Relaxed point defects in BaMg2O3 (Immm)

Each is one defect in a periodic cell, named by the atoms that it adds and removes. Nearby atoms may have rearranged, and its site needn't be the most stable one. Unless it was free, the lattice is the bulk crystal's, which may come from another functional.

One interstitial B atom (BBa9Mg18O27, charge +3), loosely relaxed in r2SCAN:
55
Lattice="5.3898 6.262 5.2897 -5.3898 6.262 5.2897 5.3898 -6.262 5.2897" pbc="T T T"
Mg 1.798 2.074 2.025
Mg -1.717 2.132 2.072
O 1.797 0.016 2.311
O 0.045 2.085 3.096
Ba 1.799 1.601 5.24
O 3.689 -4.111 5.322
Ba 5.391 -2.096 5.33
O 3.683 -0.082 5.322
O 0.577 4.166 5.415
O 3.019 4.166 5.416
B 1.798 4.165 6.079
Mg 7.186 -0.004 7.312
Mg 7.186 4.167 7.312
Mg 3.673 -0.061 7.361
Mg -0.175 4.166 7.374
Mg 3.77 4.166 7.374
Mg -0.079 8.393 7.36
O 7.187 -2.096 7.468
O 1.798 4.165 7.473
O -0.027 2.1 7.604
O 3.622 2.101 7.602
O 7.186 2.054 7.597
O -0.027 6.231 7.602
O 3.622 6.232 7.601
O 3.678 -2.096 7.707
O 1.797 -0.044 8.162
O 1.797 8.375 8.164
O -1.857 4.166 8.309
O 5.451 4.167 8.31
O 5.435 -0.016 8.385
O -1.84 8.348 8.386
Mg 1.798 1.934 8.465
Mg 1.797 6.397 8.465
Mg 5.517 -2.096 8.565
Mg -1.792 2.101 8.559
Mg 5.385 2.101 8.558
Mg -1.79 6.23 8.559
Mg 5.384 6.231 8.559
Ba 7.186 0.475 10.53
O 1.796 2.057 10.485
O 1.8 6.271 10.483
Ba 0.019 0.038 10.565
Ba 3.576 0.04 10.567
O 5.295 2.152 10.611
Ba 3.593 4.164 10.622
Ba 7.187 4.159 10.643
O 5.299 6.181 10.612
Ba 0.018 8.288 10.566
Ba 3.574 8.293 10.568
O 1.794 10.428 10.583
Mg 5.31 6.2 12.651
O 5.306 4.165 12.996
O 3.549 6.246 13.674
Mg 3.467 4.166 13.854
Mg 7.186 4.166 13.853

One interstitial B atom (BBa9Mg18O27, charge +1), loosely relaxed in r2SCAN:
55
Lattice="5.3898 6.262 5.2897 -5.3898 6.262 5.2897 5.3898 -6.262 5.2897" pbc="T T T"
Mg 1.798 2.088 2.032
O 1.783 -0.011 2.282
O -0.032 2.08 2.907
Mg 0.005 0.005 3.26
O -0.329 4.152 5.12
O 3.547 -0.009 5.248
Ba 1.807 2.185 5.181
O 3.794 4.19 5.207
Ba 5.377 -6.246 5.3
O 0.045 0.07 5.299
Ba 1.768 6.07 5.264
Mg -0.477 4.352 7.017
Mg 3.579 -0.033 7.236
Mg 3.731 4.181 7.236
Mg 7.167 -0.036 7.286
Mg 7.11 4.156 7.269
Mg 0.024 8.284 7.29
Mg 3.557 8.309 7.255
O 3.521 -2.113 7.474
O 7.126 2.038 7.538
B 1.49 3.756 7.531
O 3.62 2.059 7.576
O -0.038 6.181 7.631
O 3.589 6.229 7.565
O 7.225 -2.072 7.716
O 0.489 2.709 7.718
O 5.35 -0.042 8.217
O -1.771 8.332 8.236
O 1.772 0.007 8.273
O -1.923 4.09 8.252
O 5.403 4.162 8.32
O 1.795 8.287 8.293
Mg 5.296 -2.107 8.459
Mg 5.393 2.034 8.554
Mg 1.819 6.25 8.558
Mg -1.863 6.291 8.564
Mg 2.01 1.912 8.724
O 2.1 4.114 8.686
Ba 3.541 0.028 10.511
O 8.927 2.022 10.537
Ba -0.028 4.134 10.505
Ba 7.184 4.134 10.535
Ba 3.508 8.259 10.513
O 5.408 1.997 10.571
O 1.829 2.071 10.644
O 1.774 6.188 10.567
Ba -0.01 8.288 10.568
O 1.782 10.419 10.561
Ba 3.673 4.158 10.682
Mg 5.473 6.094 12.539
O 5.444 4.119 12.834
O 3.726 6.389 13.392
Mg 3.68 4.134 13.825
Mg 7.196 4.117 13.847
Mg 3.42 8.329 13.875

One interstitial B atom (BBa9Mg18O27, charge +2, atomic moments summing to 0.6 μB), loosely relaxed in r2SCAN:
55
Lattice="5.3898 6.262 5.2897 -5.3898 6.262 5.2897 5.3898 -6.262 5.2897" pbc="T T T"
Mg 1.798 2.083 2.008
O 1.793 -0.012 2.273
O -0.014 2.076 2.922
Mg 0.01 0.005 3.261
Ba 1.818 2.102 5.137
O 3.562 -0.015 5.247
O -0.224 4.153 5.16
O 0.042 0.061 5.306
O 3.689 4.178 5.253
Ba 1.77 6.146 5.253
Ba 5.365 6.27 5.296
Mg -0.553 4.355 7.017
Mg 3.587 -0.05 7.232
Mg 7.169 -0.03 7.279
Mg 3.789 4.194 7.255
Mg 7.109 4.156 7.274
Mg 0.017 8.298 7.291
Mg 3.577 8.32 7.261
O 3.543 -2.113 7.5
O 7.112 2.041 7.532
O 3.59 2.091 7.568
B 1.446 3.699 7.578
O 0.001 6.132 7.623
O 3.597 6.235 7.556
O 7.226 -2.073 7.683
O 0.503 2.713 7.662
O 1.765 -0.011 8.247
O 5.349 -0.03 8.223
O -1.772 8.314 8.236
O -1.934 4.076 8.277
O 5.417 4.165 8.337
O 1.794 8.299 8.28
Mg 5.326 -2.108 8.477
Mg 5.384 2.043 8.552
Mg 8.767 2.065 8.604
O 2.129 4.196 8.583
Mg -1.853 6.281 8.562
Mg 1.834 6.304 8.567
Mg 2.016 1.851 8.713
Ba 3.544 0.022 10.5
O 8.932 2.034 10.546
Ba -0.031 4.151 10.533
Ba 3.52 8.257 10.506
O 5.394 2 10.573
O 1.818 2.087 10.604
Ba 7.179 4.136 10.554
O 1.779 6.198 10.559
Ba 0.002 8.296 10.568
O 1.801 10.424 10.564
Ba 3.666 4.161 10.686
Mg 5.448 6.067 12.543
O 5.417 4.112 12.863
O 3.719 6.399 13.417
Mg 3.649 4.127 13.846
Mg 7.196 4.113 13.845
